Relaxed structures: P21/m V2O5(001) on P-3m1 Li2CeN2(0001)

1 cell of V2O5(001) on 2 of Li2CeN2(0001), with [010] along [11-20]; the film is strained by +0.6% and −1.1% in the plane and +1.0% along its normal. The learned potential PET-MAD placed the film on the substrate, for up to three pairs of terminations. DFT then relaxed up to 6 Å on each side of the interface, with the rest of the substrate held and the rest of the film rigid, and the same atoms of each slab alone.

The interface (10 Ce, 20 Li, 20 N, 30 O and 12 V atoms), relaxed in r2SCAN+rVV10:
92
Lattice="3.5693 0 0 0 6.1822 0 0 0 61.44" pbc="T T F"
Li 1.791 1.033 6.788
Li 0.007 4.124 6.788
N 0.003 2.059 7.653
N 1.788 5.15 7.653
Ce 0.008 0.004 8.905
Ce 1.792 3.096 8.905
N 1.789 1.028 10.124
N 0.004 4.119 10.124
Li 0 2.059 11.042
Li 1.785 5.151 11.042
Li 1.785 1.03 12.124
Li 0 4.122 12.124
N 0 2.061 13.033
N 1.785 5.152 13.033
Ce 0 0 14.268
Ce 1.785 3.091 14.268
N 1.785 1.03 15.502
N 0 4.122 15.502
Li 0 2.061 16.411
Li 1.785 5.152 16.411
Li 1.785 1.03 17.553
Li 0 4.122 17.553
N 0 2.061 18.461
N 1.785 5.152 18.461
Ce 0 0 19.696
Ce 1.785 3.091 19.696
N 1.785 1.03 20.931
N 0 4.122 20.931
Li 0 2.061 21.84
Li 1.785 5.152 21.84
Li 1.785 1.03 22.981
Li 0 4.122 22.981
N 0 2.061 23.89
N 1.785 5.152 23.89
Ce 0 0 25.125
Ce 1.785 3.091 25.125
N 1.785 1.03 26.359
N 0 4.122 26.359
Li 0 2.061 27.268
Li 1.785 5.152 27.268
Li 1.784 1.055 28.403
Li 3.569 4.104 28.414
N 3.568 2.084 29.277
N 1.782 5.146 29.266
Ce 3.568 0.004 30.521
Ce 1.782 3.099 30.581
N 3.566 4.151 31.62
N 1.786 0.952 31.662
Li 3.563 2.293 32.925
Li 1.784 5.199 32.932
O 1.778 3.016 33.625
O 1.777 5.278 34.939
V 1.778 3.436 35.21
O 3.562 3.443 35.704
O 1.777 1.571 35.883
V 1.777 0.045 36.459
O 3.561 5.912 36.84
O 1.777 4.114 37.28
V 3.562 3.836 37.798
O 3.562 2.287 38.329
O 1.777 0.427 38.495
V 3.561 0.484 39.103
O 3.562 4.782 39.194
O 3.561 0.805 40.627
O 1.779 3.168 40.599
O 1.777 5.304 42.047
V 1.778 3.481 42.143
O 1.778 1.579 42.845
O 3.563 3.437 42.753
V 1.776 0.1 43.483
O 3.563 6.008 43.932
O 1.777 4.119 44.355
V 3.563 3.838 44.806
O 3.562 2.361 45.446
O 1.778 0.502 45.537
V 3.563 0.456 46.148
O 3.562 4.815 46.244
O 3.561 0.769 47.693
O 1.779 3.131 47.664
O 1.777 5.267 49.112
V 1.778 3.441 49.197
O 3.558 3.413 49.791
O 1.771 1.576 49.981
V 1.771 0.053 50.539
O 3.559 5.927 50.974
O 1.772 4.09 51.441
V 3.553 3.794 51.887
O 3.553 2.267 52.434
O 1.778 0.422 52.607
V 0.008 0.402 53.212
O 3.557 4.74 53.329
O 0.017 0.808 54.714

The strained slab of P21/m V2O5(001) alone (30 O and 12 V atoms), relaxed in r2SCAN+rVV10:
42
Lattice="3.5693 0 0 0 6.1822 0 0 0 34.56" pbc="T T F"
O 1.779 3.056 6.731
O 1.778 5.325 8.108
V 1.779 3.469 8.232
O 3.563 3.463 8.826
O 1.778 1.615 9.015
V 1.777 0.077 9.552
O 3.562 5.96 10.009
O 1.778 4.153 10.447
V 3.563 3.843 10.904
O 3.562 2.308 11.45
O 1.777 0.465 11.639
V 3.561 0.457 12.231
O 3.562 4.791 12.337
O 1.778 3.165 13.726
O 3.56 0.803 13.754
O 1.776 5.301 15.173
V 1.776 3.478 15.269
O 3.561 3.435 15.88
O 1.776 1.577 15.972
V 1.775 0.097 16.61
O 3.561 6.005 17.058
O 1.775 4.116 17.482
V 3.561 3.836 17.933
O 3.56 2.358 18.572
O 1.776 0.499 18.664
V 3.561 0.453 19.275
O 3.561 4.813 19.371
O 3.56 0.766 20.82
O 1.778 3.129 20.791
O 1.776 5.264 22.239
V 1.776 3.439 22.323
O 3.557 3.41 22.918
O 1.769 1.573 23.108
V 1.77 0.05 23.666
O 3.557 5.924 24.1
O 1.77 4.088 24.568
V 3.552 3.792 25.014
O 3.552 2.265 25.561
O 1.777 0.419 25.734
V 0.007 0.4 26.339
O 3.556 4.737 26.456
O 0.016 0.805 27.84
